Relaxed point defects in Pd13Ga5 (C2/m)

Each is one defect in a periodic cell, named by the atoms that it adds and removes. Nearby atoms may have rearranged, and its site needn't be the most stable one. Unless it was free, the lattice is the bulk crystal's, which may come from another functional.

One Ga vacancy (Ga19Pd52), relaxed in r2SCAN:
71
Lattice="1.1877 -8.103 -5.3582 -1.1877 -8.103 5.3582 -10.9641 6.0773 -5.3555" pbc="T T T"
Pd -9.712 -2.025 -10.645
Pd -9.093 -4.078 -8.829
Ga -10.325 -2.026 -8.041
Pd -7.781 -6.095 -7.351
Pd -7.776 -2.028 -7.414
Ga -6.439 -4.039 -6.427
Pd -9.094 -8.14 -6.003
Pd -9.077 -4.051 -6.011
Pd -9.08 -0.002 -6.014
Pd -3.866 -8.081 -5.871
Pd -3.858 -4.044 -5.854
Pd -10.955 -6.075 -5.366
Pd -10.966 -2.027 -5.326
Pd -5.93 -6.066 -4.883
Pd -5.921 -2.025 -4.877
Pd -0.677 -6.066 -4.684
Ga -8.562 -6.109 -4.557
Ga -8.552 -2.026 -4.583
Ga -8.57 2.055 -4.558
Ga -3.347 -10.128 -4.378
Ga -3.336 -6.074 -4.357
Ga -3.344 -2.022 -4.334
Pd -7.501 -8.184 -3.658
Pd -7.473 -4.058 -3.58
Pd -7.473 0.007 -3.58
Pd -7.501 4.123 -3.65
Pd -10.28 -8.081 -3.473
Pd -10.307 -4.056 -3.474
Pd -10.306 0.005 -3.478
Pd -2.008 -8.106 -3.365
Pd -4.754 -8.104 -3.285
Pd -4.743 -4.052 -3.27
Pd -2.005 -4.049 -3.33
Pd -4.737 0.006 -3.276
Ga 0.586 -4.058 -2.68
Ga -11.481 -2.023 -2.533
Pd -6.232 -10.131 -2.115
Pd -6.248 -6.098 -2.115
Pd -6.22 -2.023 -2.094
Pd -6.242 2.044 -2.111
Pd -8.973 -6.065 -1.996
Pd -8.939 -2.024 -2.029
Pd -0.662 -10.112 -1.876
Pd -0.667 -6.099 -1.876
Pd -0.662 -2.014 -1.877
Pd -3.495 -10.13 -1.787
Pd -3.502 -6.083 -1.777
Pd -3.486 -2.007 -1.748
Ga -7.628 -8.118 -1.074
Ga -7.678 -4.027 -0.97
Ga -7.666 -0.029 -0.964
Ga -2.396 -12.155 -0.793
Ga -2.386 -8.106 -0.8
Ga -2.408 -4.051 -0.782
Ga -2.305 0.005 -0.78
Pd -10.28 -4.012 -0.64
Pd -5.047 -8.109 -0.504
Pd -5.064 -4.072 -0.509
Pd 0.005 -4.054 -0.017
Pd -7.126 -6.091 0.471
Pd -7.074 -2.034 0.496
Pd -1.885 -10.138 0.658
Pd -1.885 -6.073 0.659
Pd -1.863 -2.033 0.673
Ga -4.538 -6.083 1.014
Pd -3.174 -8.103 2.006
Pd -3.199 -4.049 2.011
Pd -5.941 -4.062 2.081
Ga -0.602 -4.049 2.677
Pd -1.853 -6.083 3.48
Pd -4.677 -6.088 3.6
